Relaxed structures: InAs/In0.5625Al0.4375As on In0.75Al0.25As(001)

Each layer is strained to the substrate's lattice, and an alloy is one quasirandom cell.

Bulk In0.5625Al0.4375As, strained in its (001) plane (7 Al, 16 As and 9 In atoms), relaxed in r2SCAN+rVV10:
32
Lattice="8.4584 0 0 0 8.4584 0 0 0 11.6042" pbc="T T T"
Al 4.264 4.262 0.772
In 8.423 4.263 0.78
In 4.265 8.421 0.781
In 8.42 8.417 0.787
As 2.214 4.343 2.152
As 6.243 4.23 2.267
As 2.115 8.352 2.294
As 6.341 0 2.408
Al 2.131 6.295 3.644
In 2.13 2.166 3.653
Al 6.327 2.164 3.661
Al 6.327 6.297 3.653
As 4.229 6.242 4.989
As 8.457 6.229 4.962
As 4.339 2.212 5.103
As 8.349 2.221 5.075
Al 4.261 4.263 6.472
Al 8.426 4.261 6.465
In 4.264 8.422 6.475
In 8.419 8.421 6.47
As 2.115 4.232 7.748
As 6.343 4.345 7.863
As 2.121 0.004 7.951
As 6.331 8.356 8.067
In 2.138 2.177 9.402
In 6.324 2.174 9.404
In 2.137 6.288 9.4
Al 6.328 6.294 9.401
As 8.352 6.33 10.79
As 0.003 2.119 10.908
As 4.343 6.23 10.879
As 4.231 2.221 10.996

A superlattice of the two layers (11 Al, 48 As and 37 In atoms), relaxed in r2SCAN:
96
Lattice="8.4584 0 0 0 8.4584 0 0 0 36.0258" pbc="T T T"
In 8.444 8.438 0.745
In 4.243 4.253 0.799
In 8.444 4.252 0.782
In 4.243 8.438 0.792
As 2.109 4.232 2.324
As 6.357 8.44 2.34
As 2.102 8.456 2.307
As 6.348 4.247 2.357
In 2.11 2.111 3.872
In 6.348 2.111 3.878
In 2.11 6.349 3.879
In 6.348 6.349 3.913
As 0.002 2.113 5.435
As 4.227 2.112 5.429
As 4.22 6.347 5.443
As 0.01 6.346 5.45
In 0.003 0.004 6.997
In 4.227 0.003 6.994
In 0.003 4.226 6.993
In 4.227 4.226 6.99
As 6.344 0.001 8.546
As 2.114 4.228 8.55
As 6.345 4.229 8.545
As 2.115 0.001 8.55
In 2.112 2.114 10.102
In 6.347 2.114 10.102
In 2.112 6.345 10.103
In 6.347 6.345 10.102
As 4.228 2.114 11.647
As 0.002 2.107 11.662
As 4.229 6.344 11.652
As 0.001 6.35 11.666
In 0.003 0.003 13.236
In 4.227 0.003 13.202
In 0.003 4.226 13.209
In 4.227 4.226 13.199
As 6.34 4.217 14.748
As 2.135 0.004 14.785
As 6.324 0.012 14.771
As 2.12 4.223 14.762
In 2.142 2.124 16.339
In 6.317 2.125 16.335
In 2.143 6.332 16.322
In 6.318 6.333 16.289
As 8.457 2.095 17.849
As 8.442 6.359 17.808
As 4.231 2.207 17.948
As 4.249 6.249 17.908
Al 4.247 4.245 19.349
In 8.435 4.243 19.339
In 4.25 8.441 19.392
In 8.434 8.439 19.398
As 2.209 4.323 20.747
As 6.245 4.227 20.828
As 2.114 8.367 20.921
As 6.34 0.004 21.001
Al 2.13 6.288 22.235
Al 6.327 6.293 22.235
In 2.129 2.17 22.278
Al 6.326 2.168 22.252
As 4.231 6.237 23.58
As 8.454 6.226 23.555
As 4.348 2.214 23.709
As 8.339 2.222 23.68
Al 4.263 4.265 25.072
Al 8.423 4.263 25.065
In 4.267 8.418 25.076
In 8.416 8.417 25.073
As 2.115 4.234 26.345
As 6.343 4.347 26.463
As 2.121 0.004 26.557
As 6.331 8.354 26.677
In 2.138 2.184 28.008
In 6.326 2.181 28.01
In 2.137 6.284 28.005
Al 6.329 6.288 28.006
As 8.35 6.313 29.396
As 0.003 2.132 29.519
As 4.346 6.216 29.483
As 4.232 2.233 29.605
Al 4.267 4.265 31.008
In 8.42 4.265 31.023
In 4.268 8.417 30.966
In 8.416 8.412 30.975
As 2.218 4.353 32.397
As 6.238 4.234 32.528
As 2.116 8.341 32.462
As 6.338 8.455 32.591
In 2.133 2.134 33.839
Al 6.323 2.13 33.882
Al 2.135 6.329 33.87
Al 6.325 6.331 33.889
As 0.004 6.327 35.179
As 4.225 6.347 35.224
As 4.322 2.114 35.303
As 8.366 2.131 35.256
